Relaxed structures: Fm-3m NaBr(110) on I-42d CdSiAs2(101)

3 cells of NaBr(110) on 2 of CdSiAs2(101), with [001] along [010]; the film is strained by +0.2% and −0.7% in the plane and +0.4% along its normal. The learned potential PET-MAD placed the film on the substrate, for up to three pairs of terminations. DFT then relaxed up to 6 Å on each side of the interface, with the rest of the substrate held and the rest of the film rigid, and the same atoms of each slab alone.

The interface (40 As, 27 Br, 20 Cd, 27 Na and 20 Si atoms), relaxed in r2SCAN+rVV10:
134
Lattice="5.8999 0 0 0 12.4103 0 0 0 60.48" pbc="T T F"
As 0.9 6.639 7.823
Cd 2.827 5.122 8.297
Cd 2.498 8.332 9.098
As 1.248 10.627 9.387
As 4.672 3.935 9.545
Si 0.032 5.946 9.894
As 1.67 1.82 10.307
Si 2.625 12.159 10.468
As 4.634 7.859 10.587
Si 3.009 3.571 11.228
Si 5.855 9.783 11.19
As 1.493 5.361 11.69
As 4.479 11.655 11.712
Cd 0.1 1.312 12.436
Cd 2.928 7.386 12.551
As 1.22 9.309 13.149
As 4.198 3.092 13.192
Cd 0 4.995 13.813
Cd 2.95 11.2 13.813
As 1.475 0.805 14.672
As 4.425 7.01 14.672
Si 2.95 2.593 15.111
Si 0 8.799 15.111
As 1.713 4.495 15.76
As 4.663 10.7 15.76
Si 0 0.192 16.409
Si 2.95 6.397 16.409
As 4.425 1.981 16.848
As 1.475 8.186 16.848
Cd 0 3.996 17.706
Cd 2.95 10.201 17.706
As 4.186 5.898 18.355
As 1.237 12.103 18.355
Cd 2.95 1.594 19.004
Cd 0 7.8 19.004
As 1.475 3.61 19.862
As 4.425 9.815 19.862
Si 2.95 5.398 20.301
Si 0 11.603 20.301
As 4.663 1.095 20.95
As 1.713 7.3 20.95
Si 0 2.997 21.599
Si 2.95 9.202 21.599
As 4.425 4.785 22.038
As 1.475 10.991 22.038
Cd 2.95 0.596 22.897
Cd 0 6.801 22.897
As 1.237 2.497 23.546
As 4.186 8.703 23.546
Cd 2.95 4.399 24.194
Cd 0 10.604 24.194
As 4.425 0.209 25.053
As 1.475 6.415 25.053
Si 0 1.998 25.492
Si 2.95 8.203 25.492
As 4.663 3.9 26.141
As 1.713 10.105 26.141
Si 0 5.802 26.79
Si 2.95 12.007 26.79
As 1.475 1.385 27.229
As 4.425 7.59 27.229
Cd 2.95 3.4 28.087
Cd 0 9.605 28.087
As 1.253 5.328 28.705
As 4.158 11.482 28.769
Cd 5.895 0.96 29.348
Cd 3.057 7.101 29.473
As 4.489 3.012 30.159
As 1.549 9.172 30.228
Si 0.049 4.83 30.652
Si 2.919 11.046 30.746
As 1.659 0.529 31.334
Si 5.598 8.663 31.468
As 4.621 6.588 31.607
Si 2.963 2.463 31.876
As 1.753 4.477 32.264
As 4.24 10.217 32.557
Cd 5.612 0.04 33.051
Cd 0.022 3.288 33.672
As 3.853 1.863 33.933
Br 0.613 7.998 35.692
Na 3.559 8.047 35.668
Br 0.616 12.116 35.804
Na 3.513 12.185 35.967
Na 3.559 3.813 36.144
Br 0.68 3.892 36.274
Na 0.61 9.988 37.806
Br 3.584 6.036 37.936
Na 0.629 6.146 37.946
Br 3.562 10.046 37.886
Na 0.619 1.702 38.051
Br 3.575 1.744 38.106
Br 0.627 3.899 40.105
Na 3.576 3.907 40.079
Na 3.575 8.031 40.067
Br 0.625 8.051 40.089
Br 0.624 12.073 40.065
Na 3.574 12.088 40.096
Na 0.625 1.804 42.173
Br 3.575 1.804 42.173
Na 0.625 5.941 42.173
Br 3.575 5.941 42.173
Na 0.625 10.078 42.173
Br 3.575 10.078 42.173
Br 0.625 3.873 44.264
Na 3.575 3.873 44.264
Br 0.625 8.009 44.264
Na 3.575 8.009 44.264
Br 0.625 12.146 44.264
Na 3.575 12.146 44.264
Na 0.625 1.804 46.354
Br 3.575 1.804 46.354
Na 0.625 5.941 46.354
Br 3.575 5.941 46.354
Na 0.625 10.078 46.354
Br 3.575 10.078 46.354
Na 3.573 3.874 48.413
Na 3.573 8.011 48.413
Na 3.573 12.147 48.413
Br 0.625 3.872 48.463
Br 0.625 8.008 48.463
Br 0.625 12.145 48.463
Br 3.578 1.806 50.501
Br 3.578 5.942 50.501
Br 3.578 10.079 50.501
Na 0.631 1.808 50.629
Na 0.631 5.944 50.629
Na 0.631 10.081 50.629
Na 3.578 3.874 52.442
Na 3.578 8.011 52.442
Na 3.578 12.148 52.442
Br 0.629 3.872 52.67
Br 0.629 8.008 52.67
Br 0.629 12.145 52.67

The strained slab of Fm-3m NaBr(110) alone (27 Br and 27 Na atoms), relaxed in r2SCAN+rVV10:
54
Lattice="5.8999 0 0 0 12.4103 0 0 0 30.24" pbc="T T F"
Br 0.622 3.871 6.713
Br 0.637 8.01 6.717
Br 0.613 12.146 6.721
Na 3.564 3.876 6.936
Na 3.586 8.012 6.942
Na 3.549 12.156 6.937
Na 0.628 5.95 8.749
Na 0.626 10.081 8.745
Na 0.62 1.808 8.752
Br 3.569 1.813 8.884
Br 3.577 5.945 8.883
Br 3.575 10.083 8.883
Br 0.625 3.877 10.924
Br 0.625 8.011 10.923
Br 0.627 12.152 10.929
Na 3.575 3.88 10.972
Na 3.575 8.015 10.97
Na 3.577 12.152 10.971
Na 0.628 1.809 13.031
Br 3.578 1.809 13.031
Na 0.628 5.946 13.031
Br 3.578 5.946 13.031
Na 0.628 10.082 13.031
Br 3.578 10.082 13.031
Br 0.628 3.877 15.121
Na 3.578 3.877 15.121
Br 0.628 8.014 15.121
Na 3.578 8.014 15.121
Br 0.628 12.151 15.121
Na 3.578 12.151 15.121
Na 0.628 1.809 17.212
Br 3.578 1.809 17.212
Na 0.628 5.946 17.212
Br 3.578 5.946 17.212
Na 0.628 10.082 17.212
Br 3.578 10.082 17.212
Br 0.628 3.876 19.321
Na 3.575 3.879 19.271
Br 0.628 8.013 19.321
Na 3.575 8.015 19.271
Br 0.628 12.15 19.321
Na 3.575 12.152 19.271
Br 3.58 1.81 21.358
Br 3.58 5.947 21.358
Br 3.58 10.084 21.358
Na 0.633 1.812 21.487
Na 0.633 5.949 21.487
Na 0.633 10.086 21.487
Na 3.58 3.879 23.3
Na 3.58 8.016 23.3
Na 3.58 12.152 23.3
Br 0.631 3.876 23.527
Br 0.631 8.013 23.527
Br 0.631 12.15 23.527
